Relaxed structures from a DFT study of interstitial Li at the intrinsic stacking fault on (111) in BN (F-43m)

They can include metastable forms and reference structures, such as a clean host or a free molecule. Learned potentials proposed many of the starting structures, and made any amorphous part.

A guest at one site (B132LiN132, charge +1), relaxed in r2SCAN:
265
Lattice="7.6573 -4.4209 0 0 8.8419 0 0 0 22.9619" pbc="T T T"
N 3.831 -2.212 1.546
N 6.383 -2.212 1.546
N 0.002 -0.002 1.546
N 2.555 -0.002 1.546
N 5.107 -0.002 1.546
N 1.278 2.209 1.546
N 3.831 2.209 1.546
N 6.383 2.209 1.546
N 0.002 4.42 1.546
N 2.555 4.42 1.546
N 5.107 4.419 1.546
N 1.278 6.63 1.546
B 5.107 -2.949 2.067
B 1.278 -0.738 2.067
B 3.831 -0.738 2.067
B 6.383 -0.738 2.067
B 0.002 1.472 2.067
B 2.555 1.472 2.067
B 5.107 1.472 2.067
B 1.278 3.683 2.067
B 3.831 3.683 2.067
B 6.383 3.682 2.067
B 0.002 5.893 2.067
B 2.555 5.893 2.067
N 5.107 -2.949 3.628
N 1.278 -0.738 3.628
N 3.831 -0.738 3.628
N 6.383 -0.738 3.628
N 0.002 1.472 3.628
N 2.555 1.472 3.628
N 5.107 1.472 3.628
N 1.278 3.683 3.628
N 3.831 3.683 3.628
N 6.383 3.683 3.628
N 0.002 5.893 3.628
N 2.555 5.893 3.628
B 6.383 -3.686 4.146
B 2.555 -1.475 4.146
B 5.107 -1.475 4.146
B 1.278 0.735 4.146
B 3.831 0.735 4.146
B 6.383 0.735 4.146
B 0.002 2.946 4.146
B 2.555 2.946 4.146
B 5.107 2.946 4.146
B 1.278 5.156 4.146
B 3.831 5.156 4.146
B 0.002 7.367 4.146
N 6.383 -3.686 5.71
N 2.555 -1.475 5.71
N 5.107 -1.475 5.71
N 1.278 0.735 5.71
N 3.831 0.735 5.71
N 6.383 0.735 5.71
N 0.002 2.946 5.71
N 2.555 2.946 5.71
N 5.107 2.946 5.71
N 1.278 5.156 5.71
N 3.831 5.156 5.71
N 0.002 7.367 5.71
B 3.831 -2.212 6.226
B 6.383 -2.212 6.226
B 0.002 -0.001 6.226
B 2.555 -0.001 6.226
B 5.107 -0.002 6.226
B 1.278 2.209 6.226
B 3.831 2.209 6.226
B 6.383 2.209 6.226
B 0.002 4.419 6.226
B 2.555 4.419 6.226
B 5.107 4.419 6.226
B 1.278 6.63 6.226
N 3.831 -2.212 7.793
N 6.383 -2.212 7.793
N 0.002 -0.001 7.793
N 2.555 -0.001 7.793
N 5.107 -0.002 7.793
N 1.278 2.209 7.794
N 3.831 2.209 7.793
N 6.383 2.209 7.793
N 0.002 4.419 7.793
N 2.555 4.419 7.793
N 5.107 4.419 7.793
N 1.278 6.63 7.793
B 5.107 -2.949 8.306
B 1.278 -0.738 8.307
B 3.831 -0.738 8.306
B 6.383 -0.738 8.307
B 0.002 1.472 8.307
B 2.555 1.472 8.307
B 5.107 1.472 8.306
B 1.278 3.683 8.307
B 3.831 3.683 8.307
B 6.383 3.683 8.306
B 0.002 5.893 8.306
B 2.555 5.893 8.306
N 5.107 -2.949 9.876
N 1.278 -0.739 9.877
N 3.831 -0.738 9.876
N 6.383 -0.738 9.877
N 0.002 1.472 9.878
N 2.555 1.472 9.878
N 5.107 1.472 9.876
N 1.278 3.683 9.878
N 3.831 3.683 9.877
N 6.383 3.683 9.876
N 0.002 5.893 9.876
N 2.555 5.893 9.876
B 2.556 -1.476 10.392
B 5.106 -1.476 10.392
B 1.278 0.734 10.392
B 3.832 0.735 10.393
B 6.383 0.737 10.392
B 0.001 2.946 10.392
B 2.556 2.946 10.392
B 5.109 2.945 10.392
B 1.278 5.158 10.393
B 3.831 5.158 10.392
B 6.382 5.156 10.393
B 0.001 7.366 10.392
N 5.104 -1.475 11.977
N 1.279 0.732 11.98
N 3.832 0.735 11.979
N 6.381 0.737 11.977
N 0 2.947 11.98
N 2.557 2.947 11.98
N 5.11 2.946 11.977
N 1.279 5.157 11.979
N 3.833 5.158 11.977
N 6.382 5.156 11.979
N 0.002 7.364 11.977
N 2.556 7.364 11.977
B 7.655 -2.952 12.489
B 5.108 -2.947 12.501
B 3.829 -0.739 12.501
B 6.372 -0.732 12.484
B 2.56 1.469 12.489
B 5.107 1.474 12.501
B 1.279 3.688 12.489
B 3.842 3.689 12.484
B 6.385 3.682 12.501
B 0.001 5.892 12.501
B 2.556 5.892 12.501
B 1.279 8.09 12.484
N 7.645 -2.957 14.076
N 5.108 -2.943 14.087
N 3.826 -0.741 14.087
N 6.348 -0.718 14.074
N 2.569 1.464 14.076
N 5.107 1.478 14.087
N 7.655 1.469 14.087
N 1.279 3.699 14.076
N 3.866 3.703 14.074
N 6.389 3.68 14.087
N 2.559 5.89 14.087
N 1.279 8.063 14.074
B 5.088 -1.476 14.615
B 7.552 -1.413 14.568
B 1.279 0.611 14.568
B 3.842 0.729 14.615
B 6.374 0.752 14.615
B 5.127 2.945 14.615
B 7.65 2.929 14.615
B 2.662 3.008 14.568
B 6.373 5.15 14.615
B 1.279 5.169 14.615
B 3.84 5.173 14.615
B 2.565 7.35 14.615
Li 1.279 2.209 15.135
N 5.104 -1.475 16.177
N 7.644 -1.466 16.188
N 1.279 0.717 16.188
N 3.832 0.735 16.177
N 6.382 0.738 16.177
N 5.111 2.946 16.177
N 2.57 2.955 16.188
N 1.279 5.157 16.177
N 3.833 5.159 16.177
N 6.383 5.156 16.177
N 0.001 7.364 16.177
N 2.556 7.364 16.177
B 3.831 -2.212 16.707
B 6.369 -2.216 16.711
B 2.566 -0.012 16.71
B 5.108 -0.002 16.706
B 7.656 0.013 16.711
B 3.845 2.205 16.71
B 6.384 2.209 16.707
B 2.559 4.434 16.71
B 5.107 4.419 16.706
B 7.649 4.409 16.71
B 1.279 6.631 16.706
B 1.279 2.209 16.832
N 3.831 -2.212 18.262
N 6.382 -2.214 18.265
N 2.557 -0.002 18.265
N 5.109 -0.002 18.262
N 1.279 2.209 18.304
N 3.833 2.207 18.265
N 6.384 2.209 18.262
N 0.003 4.422 18.265
N 2.554 4.422 18.265
N 5.106 4.419 18.262
N 1.279 6.631 18.262
N 0 8.839 18.265
B 7.646 -2.957 18.807
B 3.834 -0.74 18.792
B 6.382 -0.738 18.792
B 2.569 1.464 18.807
B 5.111 1.47 18.792
B 1.279 3.699 18.807
B 3.832 3.683 18.792
B 6.38 3.68 18.792
B 0.002 5.897 18.792
B 2.555 5.897 18.792
B 5.104 5.891 18.792
B 1.279 8.102 18.792
N 1.279 -0.738 20.345
N 3.832 -0.739 20.345
N 6.384 -0.739 20.345
N 5.108 1.471 20.345
N 3.831 3.682 20.345
N 6.382 3.682 20.345
N 0.003 5.894 20.345
N 2.555 5.894 20.345
N 5.106 5.892 20.345
N 7.656 -2.951 20.35
N 2.558 1.47 20.35
N 1.279 3.686 20.35
B 2.555 -1.475 20.871
B 5.107 -1.476 20.871
B 1.279 0.733 20.874
B 3.834 0.733 20.874
B 6.384 0.736 20.871
B 0 2.947 20.874
B 2.557 2.947 20.874
B 5.107 2.945 20.871
B 1.279 5.16 20.874
B 3.83 5.157 20.871
B 6.38 5.154 20.874
B 0.002 7.367 20.871
N 2.555 -1.475 22.426
N 5.107 -1.476 22.426
N 1.279 0.735 22.427
N 3.832 0.735 22.428
N 6.384 0.735 22.426
N 0.002 2.946 22.427
N 2.555 2.946 22.427
N 5.107 2.945 22.426
N 1.279 5.157 22.428
N 3.831 5.156 22.426
N 6.382 5.156 22.428
N 0.002 7.367 22.426
B 3.831 -2.212 22.95
B 6.383 -2.212 22.951
B 2.555 -0.002 22.951
B 5.108 -0.002 22.951
B 1.279 2.209 22.951
B 3.831 2.209 22.951
B 6.383 2.209 22.95
B 0.002 4.42 22.951
B 2.555 4.42 22.951
B 5.106 4.419 22.951
B 1.279 6.631 22.951
B 0.002 8.84 22.951

A guest at one site (B132LiN132, charge +1), relaxed in r2SCAN:
265
Lattice="7.6573 -4.4209 0 0 8.8419 0 0 0 22.9619" pbc="T T T"
N 6.381 -2.213 1.538
N 2.552 -0.003 1.538
N 5.105 -0.002 1.538
N 1.276 2.208 1.538
N 3.829 2.208 1.538
N 6.381 2.208 1.538
N 0 4.418 1.538
N 2.553 4.418 1.538
N 5.105 4.419 1.538
N 1.276 6.629 1.538
N 3.829 6.629 1.538
N 0 8.839 1.538
B 3.828 -0.739 2.052
B 6.38 -0.739 2.052
B 0 1.471 2.052
B 2.553 1.471 2.052
B 5.105 1.471 2.052
B 1.276 3.682 2.052
B 3.829 3.682 2.052
B 6.381 3.682 2.052
B 0 5.892 2.052
B 2.553 5.892 2.052
B 5.105 5.892 2.052
B 1.276 8.102 2.052
N 3.828 -0.74 3.622
N 6.38 -0.739 3.621
N -0.001 1.471 3.621
N 2.553 1.471 3.621
N 5.105 1.471 3.622
N 1.276 3.682 3.621
N 3.83 3.682 3.621
N 6.381 3.681 3.622
N 0 5.892 3.622
N 2.553 5.892 3.622
N 5.105 5.892 3.622
N 1.276 8.101 3.621
B 5.104 -1.476 4.134
B 7.655 -1.475 4.13
B 1.276 0.732 4.13
B 3.83 0.734 4.134
B 6.38 0.735 4.134
B 2.555 2.946 4.13
B 5.106 2.945 4.134
B 1.276 5.156 4.134
B 3.83 5.156 4.134
B 6.38 5.155 4.134
B 0 7.364 4.134
B 2.553 7.364 4.134
N 5.103 -1.476 5.707
N 7.654 -1.475 5.702
N 1.276 0.731 5.702
N 3.83 0.733 5.707
N 6.38 0.735 5.707
N 2.555 2.946 5.702
N 5.106 2.945 5.707
N 1.276 5.157 5.707
N 3.83 5.156 5.707
N 6.379 5.154 5.707
N 0 7.364 5.707
N 2.553 7.364 5.707
B 6.375 -2.213 6.213
B 2.555 -0.009 6.213
B 5.107 -0.004 6.223
B 7.654 0.003 6.213
B 1.276 2.208 6.191
B 3.835 2.208 6.213
B 6.381 2.208 6.223
B 2.556 4.424 6.213
B 5.103 4.417 6.223
B 7.654 4.412 6.213
B 1.276 6.631 6.223
B 3.829 6.629 6.223
N 1.276 2.208 7.745
N 6.369 -2.216 7.79
N 2.561 -0.012 7.79
N 5.11 -0.006 7.8
N 7.653 0.009 7.79
N 3.841 2.205 7.79
N 6.381 2.208 7.798
N 2.556 4.43 7.79
N 5.1 4.415 7.8
N 7.649 4.409 7.79
N 1.276 6.635 7.8
N 3.829 6.629 7.798
B 7.593 -2.987 8.265
B 3.839 -0.748 8.319
B 6.38 -0.739 8.318
B 2.617 1.434 8.265
B 5.117 1.467 8.319
B 7.655 1.484 8.319
B 3.83 3.682 8.318
B 6.371 3.673 8.319
B 1.276 3.756 8.265
B 2.555 5.905 8.319
B 5.092 5.888 8.319
B 1.276 8.101 8.318
Li 1.276 2.208 9.364
N 7.614 -2.975 9.904
N 3.832 -0.744 9.888
N 6.371 -0.734 9.891
N 2.596 1.446 9.904
N 5.111 1.47 9.888
N 7.655 1.476 9.888
N 1.276 3.732 9.904
N 3.839 3.687 9.891
N 6.378 3.677 9.888
N 2.555 5.897 9.888
N 5.099 5.891 9.888
N 1.276 8.091 9.891
B 5.096 -1.48 10.422
B 3.856 0.718 10.428
B 6.38 0.743 10.422
B 5.113 2.941 10.422
B 7.65 2.939 10.422
B 6.354 5.139 10.428
B 1.276 5.186 10.428
B 3.83 5.164 10.422
B 2.56 7.36 10.422
B 7.594 -1.44 10.47
B 1.276 0.661 10.47
B 2.616 2.981 10.47
N 5.103 -1.477 11.991
N 7.649 -1.472 12
N 1.276 0.725 12
N 3.834 0.731 11.993
N 6.381 0.736 11.991
N 2.56 2.949 12
N 5.106 2.944 11.991
N 7.656 2.944 11.991
N 1.276 5.161 11.993
N 3.829 5.157 11.991
N 6.376 5.152 11.993
N 2.554 7.365 11.991
B 7.65 -2.954 12.531
B 3.829 -0.742 12.529
B 6.371 -0.734 12.535
B 2.56 1.467 12.531
B 5.107 1.472 12.529
B 7.655 1.473 12.529
B 1.276 3.69 12.531
B 3.838 3.687 12.535
B 6.381 3.679 12.529
B 2.554 5.894 12.529
B 5.102 5.893 12.529
B 1.276 8.091 12.535
N 3.828 -0.74 14.092
N 6.379 -0.738 14.094
N -0.001 1.471 14.09
N 2.553 1.471 14.09
N 5.105 1.472 14.092
N 1.276 3.682 14.09
N 3.831 3.683 14.094
N 6.381 3.681 14.092
N -0.001 5.892 14.092
N 2.553 5.892 14.092
N 5.105 5.892 14.092
N 1.276 8.1 14.094
B 5.104 -1.476 14.623
B 7.656 -1.476 14.621
B 1.276 0.733 14.621
B 3.83 0.733 14.622
B 6.381 0.735 14.623
B 2.554 2.945 14.621
B 5.106 2.945 14.623
B 1.276 5.157 14.622
B 3.829 5.156 14.623
B 6.38 5.154 14.622
B -0.001 7.365 14.623
B 2.553 7.365 14.623
N 5.105 -1.476 16.175
N 1.276 0.734 16.173
N 3.829 0.734 16.174
N 6.381 0.735 16.175
N 0 2.945 16.173
N 2.552 2.945 16.173
N 5.105 2.945 16.175
N 1.276 5.155 16.174
N 3.829 5.155 16.175
N 6.381 5.155 16.174
N 0 7.365 16.175
N 2.553 7.365 16.175
B 6.381 -2.213 16.698
B 2.553 -0.003 16.698
B 5.105 -0.003 16.699
B 1.276 2.208 16.697
B 3.829 2.208 16.698
B 6.381 2.208 16.699
B 0 4.419 16.698
B 2.553 4.419 16.698
B 5.105 4.418 16.699
B 1.276 6.629 16.699
B 3.829 6.629 16.699
B 0 8.839 16.698
N 6.381 -2.213 18.254
N 2.552 -0.002 18.254
N 5.105 -0.002 18.255
N 1.276 2.208 18.254
N 3.829 2.208 18.254
N 6.381 2.208 18.255
N 0 4.418 18.254
N 2.552 4.418 18.254
N 5.105 4.419 18.255
N 1.276 6.629 18.255
N 3.829 6.629 18.255
N 0 8.839 18.254
B 3.829 -0.739 18.776
B 6.381 -0.739 18.776
B 0 1.471 18.776
B 2.552 1.471 18.776
B 5.105 1.471 18.776
B 1.276 3.682 18.776
B 3.829 3.682 18.776
B 6.381 3.682 18.776
B 0 5.892 18.776
B 2.552 5.892 18.776
B 5.105 5.892 18.776
B 1.276 8.103 18.776
N 3.829 -0.739 20.335
N 6.381 -0.739 20.335
N 0 1.471 20.335
N 2.552 1.471 20.335
N 5.105 1.471 20.335
N 1.276 3.682 20.335
N 3.829 3.682 20.335
N 6.381 3.682 20.335
N 0 5.892 20.335
N 2.552 5.892 20.335
N 5.105 5.892 20.335
N 1.276 8.103 20.335
B 5.105 -1.476 20.855
B 1.276 0.734 20.855
B 3.829 0.734 20.855
B 6.381 0.734 20.855
B 0 2.945 20.855
B 2.552 2.945 20.855
B 5.105 2.945 20.855
B 1.276 5.155 20.855
B 3.829 5.155 20.855
B 6.381 5.155 20.855
B 0 7.366 20.855
B 2.552 7.366 20.855
N 5.105 -1.476 22.417
N 1.276 0.734 22.417
N 3.829 0.734 22.417
N 6.381 0.734 22.417
N 0 2.945 22.417
N 2.552 2.945 22.417
N 5.105 2.945 22.417
N 1.276 5.155 22.417
N 3.829 5.155 22.417
N 6.381 5.155 22.417
N 0 7.366 22.417
N 2.552 7.366 22.417
B 6.381 -2.213 22.934
B 2.552 -0.003 22.934
B 5.105 -0.002 22.934
B 1.276 2.208 22.934
B 3.829 2.208 22.934
B 6.381 2.208 22.934
B 0 4.418 22.934
B 2.553 4.418 22.934
B 5.105 4.419 22.934
B 1.276 6.629 22.934
B 3.829 6.629 22.934
B 0 8.839 22.934

A guest at one site (B132LiN132, charge +1), relaxed in r2SCAN:
265
Lattice="7.6573 -4.4209 0 0 8.8419 0 0 0 22.9619" pbc="T T T"
N 3.829 -2.21 1.545
N 6.381 -2.211 1.545
N 2.552 0 1.546
N 5.106 0 1.546
N 1.276 2.211 1.546
N 3.829 2.211 1.546
N 6.381 2.21 1.545
N 0 4.421 1.545
N 2.552 4.422 1.546
N 5.104 4.421 1.545
N 7.656 4.42 1.546
N 1.276 6.632 1.545
B 5.105 -2.947 2.069
B 1.276 -0.737 2.069
B 3.829 -0.737 2.069
B 6.382 -0.737 2.069
B -0.001 1.474 2.069
B 2.552 1.474 2.069
B 5.105 1.474 2.069
B 1.276 3.685 2.069
B 3.829 3.685 2.069
B 6.38 3.684 2.069
B 0 5.895 2.069
B 2.552 5.896 2.069
N 5.105 -2.947 3.626
N 1.276 -0.737 3.626
N 3.829 -0.737 3.626
N 6.381 -0.737 3.626
N 0 1.474 3.626
N 2.552 1.474 3.626
N 5.105 1.474 3.626
N 1.276 3.684 3.626
N 3.829 3.684 3.626
N 6.381 3.684 3.626
N 0 5.895 3.626
N 2.552 5.895 3.626
B 6.381 -3.684 4.147
B 2.552 -1.473 4.147
B 5.105 -1.474 4.147
B 1.276 0.737 4.147
B 3.829 0.737 4.147
B 6.381 0.737 4.147
B 0 2.947 4.147
B 2.552 2.948 4.147
B 5.105 2.947 4.148
B 1.276 5.158 4.147
B 3.829 5.158 4.147
B 0 7.368 4.147
N 6.381 -3.684 5.708
N 2.552 -1.473 5.708
N 5.105 -1.474 5.708
N 1.276 0.737 5.708
N 3.829 0.737 5.708
N 6.381 0.737 5.708
N 0 2.947 5.708
N 2.552 2.947 5.708
N 5.105 2.947 5.708
N 1.276 5.158 5.708
N 3.829 5.158 5.708
N 0 7.368 5.708
B 3.829 -2.21 6.226
B 6.381 -2.21 6.226
B 0 0 6.226
B 2.552 0 6.226
B 5.105 0 6.226
B 1.276 2.211 6.226
B 3.829 2.211 6.226
B 6.381 2.211 6.226
B 0 4.421 6.226
B 2.552 4.421 6.226
B 5.105 4.421 6.226
B 1.276 6.632 6.226
N 3.829 -2.21 7.79
N 6.381 -2.21 7.79
N 0 0 7.79
N 2.552 0 7.79
N 5.105 0 7.79
N 1.276 2.211 7.79
N 3.829 2.211 7.79
N 6.381 2.211 7.79
N 0 4.421 7.79
N 2.552 4.421 7.79
N 5.105 4.421 7.79
N 1.276 6.632 7.79
B 5.105 -2.947 8.306
B 1.276 -0.737 8.306
B 3.829 -0.737 8.306
B 6.381 -0.737 8.306
B 0 1.474 8.306
B 2.552 1.474 8.306
B 5.105 1.474 8.306
B 1.276 3.684 8.306
B 3.829 3.684 8.306
B 6.381 3.684 8.306
B 0 5.895 8.306
B 2.552 5.895 8.306
N 5.105 -2.947 9.872
N 1.276 -0.737 9.873
N 3.828 -0.737 9.873
N 6.381 -0.737 9.873
N 0 1.474 9.873
N 2.552 1.474 9.873
N 5.105 1.474 9.873
N 1.276 3.684 9.873
N 3.829 3.684 9.873
N 6.381 3.684 9.873
N 0 5.895 9.872
N 2.552 5.895 9.873
B 6.381 -3.684 10.391
B 2.552 -1.474 10.391
B 5.105 -1.474 10.391
B 1.276 0.737 10.391
B 3.829 0.737 10.391
B 6.381 0.737 10.391
B 0 2.948 10.391
B 2.552 2.948 10.391
B 5.105 2.948 10.391
B 1.276 5.158 10.391
B 3.829 5.158 10.391
B 0 7.368 10.391
N 6.381 -3.683 11.973
N 5.104 -1.474 11.973
N 7.656 -1.473 11.973
N 1.276 0.737 11.974
N 3.829 0.737 11.974
N 6.381 0.738 11.973
N 2.552 2.948 11.974
N 5.106 2.948 11.973
N 1.276 5.158 11.973
N 3.829 5.158 11.973
N 0 7.368 11.973
N 2.552 7.367 11.973
B 5.105 -2.947 12.494
B 7.656 -2.947 12.491
B 3.829 -0.738 12.491
B 6.378 -0.735 12.492
B 2.552 1.474 12.491
B 5.106 1.474 12.491
B 1.275 3.685 12.491
B 3.83 3.685 12.491
B 6.383 3.686 12.492
B 0 5.895 12.494
B 2.552 5.892 12.492
B 1.276 8.104 12.491
N 5.105 -2.947 14.08
N 7.655 -2.945 14.077
N 3.828 -0.739 14.077
N 6.377 -0.734 14.075
N 2.552 1.474 14.079
N 5.107 1.476 14.077
N 1.273 3.685 14.077
N 3.831 3.685 14.077
N 6.385 3.687 14.075
N 0 5.895 14.08
N 2.552 5.89 14.075
N 1.277 8.103 14.077
B 6.38 -3.682 14.596
B 5.103 -1.475 14.596
B 7.647 -1.467 14.578
B 1.273 0.735 14.583
B 3.832 0.735 14.583
B 6.382 0.739 14.596
B 2.552 2.952 14.583
B 5.115 2.953 14.578
B 1.274 5.158 14.596
B 3.831 5.158 14.596
B 0.001 7.367 14.596
B 2.552 7.356 14.578
N 6.381 -3.679 16.17
N 5.1 -1.476 16.17
N 7.623 -1.454 16.156
N 1.262 0.729 16.157
N 3.843 0.729 16.157
N 6.381 0.742 16.17
N 2.552 2.964 16.157
N 5.139 2.967 16.156
N 1.272 5.155 16.17
N 3.833 5.155 16.17
N 2.552 7.329 16.156
N 0.004 7.366 16.17
B 2.552 -0.122 16.647
B 1.17 2.272 16.647
B 3.934 2.272 16.647
B 6.362 -2.211 16.694
B 5.116 -0.006 16.694
B 7.648 0.017 16.694
B 6.4 2.21 16.694
B 2.552 4.434 16.694
B 5.113 4.438 16.694
B 7.646 4.415 16.694
B 1.266 6.616 16.694
B 3.839 6.616 16.694
Li 2.552 1.474 17.219
N 6.378 -2.21 18.257
N -0.001 0 18.258
N 2.552 -0.018 18.27
N 5.105 0 18.258
N 7.655 0.002 18.257
N 1.261 2.219 18.27
N 3.844 2.219 18.27
N 6.384 2.211 18.257
N 2.552 4.422 18.258
N 5.107 4.423 18.257
N 1.275 6.629 18.257
N 3.83 6.629 18.257
B 7.643 -2.951 18.791
B 5.105 -2.947 18.787
B 3.839 -0.747 18.791
B 6.382 -0.737 18.786
B 5.119 1.47 18.791
B 1.273 3.699 18.791
B 3.832 3.699 18.791
B 6.38 3.684 18.786
B 0 5.895 18.787
B 2.552 5.896 18.786
B 1.265 8.095 18.791
B 2.552 1.474 18.914
N 5.105 -2.947 20.343
N 7.655 -2.949 20.345
N 3.831 -0.737 20.345
N 6.382 -0.737 20.342
N 5.107 1.472 20.345
N 1.277 3.687 20.345
N 3.828 3.687 20.345
N 6.38 3.684 20.342
N 0 5.895 20.343
N 2.552 5.896 20.342
N 1.274 8.104 20.345
N 2.552 1.474 20.385
B 5.108 -1.476 20.872
B 7.656 -1.473 20.872
B 1.262 0.729 20.888
B 3.843 0.729 20.888
B 6.384 0.735 20.872
B 5.106 2.948 20.872
B 7.654 2.945 20.872
B 2.552 2.964 20.888
B 1.276 5.162 20.872
B 3.829 5.162 20.872
B 6.378 5.156 20.872
B 2.552 7.367 20.872
N 2.552 -1.473 22.425
N 5.106 -1.474 22.426
N 1.273 0.735 22.431
N 3.832 0.735 22.431
N 6.382 0.736 22.426
N 0 2.947 22.425
N 5.105 2.947 22.425
N 7.656 2.947 22.426
N 2.552 2.951 22.431
N 1.276 5.159 22.426
N 3.828 5.159 22.426
N 6.38 5.157 22.426
B 3.829 -2.21 22.952
B 6.381 -2.211 22.952
B 2.552 -0.002 22.955
B 5.108 -0.002 22.955
B 1.274 2.212 22.955
B 3.831 2.212 22.955
B 6.381 2.21 22.952
B 0 4.421 22.952
B 2.552 4.425 22.955
B 5.104 4.421 22.952
B 7.654 4.419 22.955
B 1.276 6.632 22.952
